Relaxed structures: P4/nmm HfSiS(001) on Fm-3m BaO(100)

5 cells of HfSiS(001) on 4 of BaO(100), with [2-10] along [011]; the film is strained by −0.7% and −0.7% in the plane and +0.9% along its normal. The learned potential PET-MAD placed the film on the substrate, for up to three pairs of terminations. DFT then relaxed up to 6 Å on each side of the interface, with the rest of the substrate held and the rest of the film rigid, and the same atoms of each slab alone.

The interface (28 Ba, 20 Hf, 28 O, 20 S and 20 Si atoms), relaxed in r2SCAN+rVV10:
116
Lattice="7.8013 0 0 0 7.8013 0 0 0 48" pbc="T T F"
Ba -0.001 3.9 6.938
Ba 3.9 3.9 6.938
Ba -0.001 7.8 6.938
Ba 3.9 7.8 6.938
O 1.946 1.942 7.076
O 5.846 1.942 7.076
O 1.946 5.843 7.076
O 5.846 5.843 7.076
O 3.893 0.004 9.609
O 7.794 0.004 9.609
O 3.893 3.905 9.609
O 7.794 3.905 9.609
Ba 1.953 1.954 9.667
Ba 5.854 1.954 9.667
Ba 1.953 5.855 9.667
Ba 5.854 5.855 9.667
Ba 0 0 12.447
Ba 3.901 0 12.447
O 1.95 1.95 12.447
O 5.851 1.95 12.447
Ba 0 3.901 12.447
Ba 3.901 3.901 12.447
O 1.95 5.851 12.447
O 5.851 5.851 12.447
O 0 0 15.206
O 3.901 0 15.206
Ba 1.95 1.95 15.206
Ba 5.851 1.95 15.206
O 0 3.901 15.206
O 3.901 3.901 15.206
Ba 1.95 5.851 15.206
Ba 5.851 5.851 15.206
Ba 0 0 17.964
Ba 3.901 0 17.964
O 1.95 1.95 17.964
O 5.851 1.95 17.964
Ba 0 3.901 17.964
Ba 3.901 3.901 17.964
O 1.95 5.851 17.964
O 5.851 5.851 17.964
O 3.906 0.001 20.749
O 0.006 0.003 20.782
Ba 1.952 1.961 20.753
Ba 5.864 1.956 20.753
O 0.005 3.904 20.813
O 3.906 3.903 20.782
Ba 5.859 5.846 20.754
Ba 1.948 5.852 20.754
O 1.931 1.92 23.305
O 5.825 1.985 23.306
O 1.99 5.826 23.308
O 5.89 5.888 23.308
Ba 3.913 0.003 23.475
Ba 0.012 0.006 23.552
Ba 0.001 3.909 23.572
Ba 3.902 3.9 23.552
S 7.027 1.536 26.741
S 2.328 3.12 26.74
S 5.444 4.638 26.741
S 0.745 6.221 26.74
S 3.885 7.78 26.78
Hf 1.542 0.762 27.789
Hf 4.67 2.322 27.789
Hf 7.787 3.879 27.802
Hf 3.101 5.436 27.789
Hf 6.23 6.995 27.788
Si 5.447 0.757 29.909
Si 3.107 1.54 29.909
Si 0.767 2.318 29.911
Si 6.226 3.096 29.911
Si 3.885 3.878 29.91
Si 1.545 4.661 29.911
Si 7.004 5.439 29.911
Si 4.665 6.218 29.909
Si 2.324 7.001 29.909
Si 7.786 7.78 29.909
Hf 7.006 1.538 32.065
Hf 2.325 3.099 32.065
Hf 5.446 4.659 32.065
Hf 0.765 6.219 32.065
Hf 3.885 7.779 32.065
S 1.545 0.758 32.97
S 4.666 2.318 32.97
S 7.786 3.878 32.97
S 3.105 5.439 32.97
S 6.226 6.999 32.97
S 7.006 1.537 34.923
S 2.325 3.097 34.923
S 5.446 4.658 34.923
S 0.765 6.218 34.923
S 3.885 7.778 34.923
Hf 1.545 0.756 35.829
Hf 4.665 2.317 35.829
Hf 7.786 3.877 35.829
Hf 3.105 5.437 35.829
Hf 6.226 6.997 35.829
Si 5.442 0.756 37.961
Si 3.103 1.539 37.961
Si 0.762 2.317 37.961
Si 6.224 3.099 37.961
Si 3.882 3.877 37.961
Si 1.543 4.659 37.961
Si 7.003 5.437 37.961
Si 4.664 6.22 37.961
Si 2.322 6.997 37.961
Si 7.784 7.78 37.961
Hf 7.005 1.538 40.083
Hf 2.324 3.099 40.083
Hf 5.444 4.659 40.083
Hf 0.764 6.219 40.083
Hf 3.884 7.78 40.083
S 1.543 0.758 41.074
S 4.664 2.318 41.074
S 7.784 3.878 41.074
S 3.103 5.439 41.074
S 6.224 6.999 41.074

The strained slab of P4/nmm HfSiS(001) alone (20 Hf, 20 S and 20 Si atoms), relaxed in r2SCAN+rVV10:
60
Lattice="7.8013 0 0 0 7.8013 0 0 0 28" pbc="T T F"
S 7.005 1.537 6.821
S 2.324 3.097 6.821
S 5.445 4.657 6.821
S 0.764 6.218 6.821
S 3.885 7.778 6.821
Hf 1.544 0.757 7.833
Hf 4.665 2.317 7.833
Hf 7.785 3.877 7.833
Hf 3.104 5.438 7.833
Hf 6.225 6.998 7.833
Si 5.445 0.757 9.964
Si 3.104 1.537 9.964
Si 0.764 2.317 9.964
Si 6.225 3.097 9.964
Si 3.884 3.877 9.964
Si 1.544 4.657 9.964
Si 7.005 5.438 9.964
Si 4.665 6.217 9.964
Si 2.324 6.998 9.964
Si 7.785 7.778 9.964
Hf 7.005 1.536 12.116
Hf 2.324 3.097 12.116
Hf 5.445 4.657 12.116
Hf 0.764 6.217 12.116
Hf 3.885 7.777 12.116
S 1.544 0.756 13.021
S 4.665 2.316 13.021
S 7.785 3.877 13.021
S 3.105 5.437 13.021
S 6.225 6.997 13.021
S 7.005 1.535 14.974
S 2.325 3.096 14.974
S 5.445 4.656 14.974
S 0.764 6.216 14.974
S 3.885 7.776 14.974
Hf 1.544 0.754 15.88
Hf 4.665 2.315 15.88
Hf 7.785 3.875 15.88
Hf 3.104 5.435 15.88
Hf 6.225 6.995 15.88
Si 5.442 0.755 18.012
Si 3.103 1.537 18.012
Si 0.761 2.315 18.012
Si 6.223 3.097 18.012
Si 3.881 3.875 18.012
Si 1.542 4.658 18.012
Si 7.002 5.436 18.012
Si 4.663 6.218 18.012
Si 2.321 6.996 18.012
Si 7.784 7.778 18.012
Hf 7.004 1.537 20.134
Hf 2.323 3.097 20.134
Hf 5.444 4.657 20.134
Hf 0.763 6.217 20.134
Hf 3.883 7.778 20.134
S 1.542 0.756 21.125
S 4.663 2.316 21.125
S 7.783 3.877 21.125
S 3.103 5.437 21.125
S 6.223 6.997 21.125
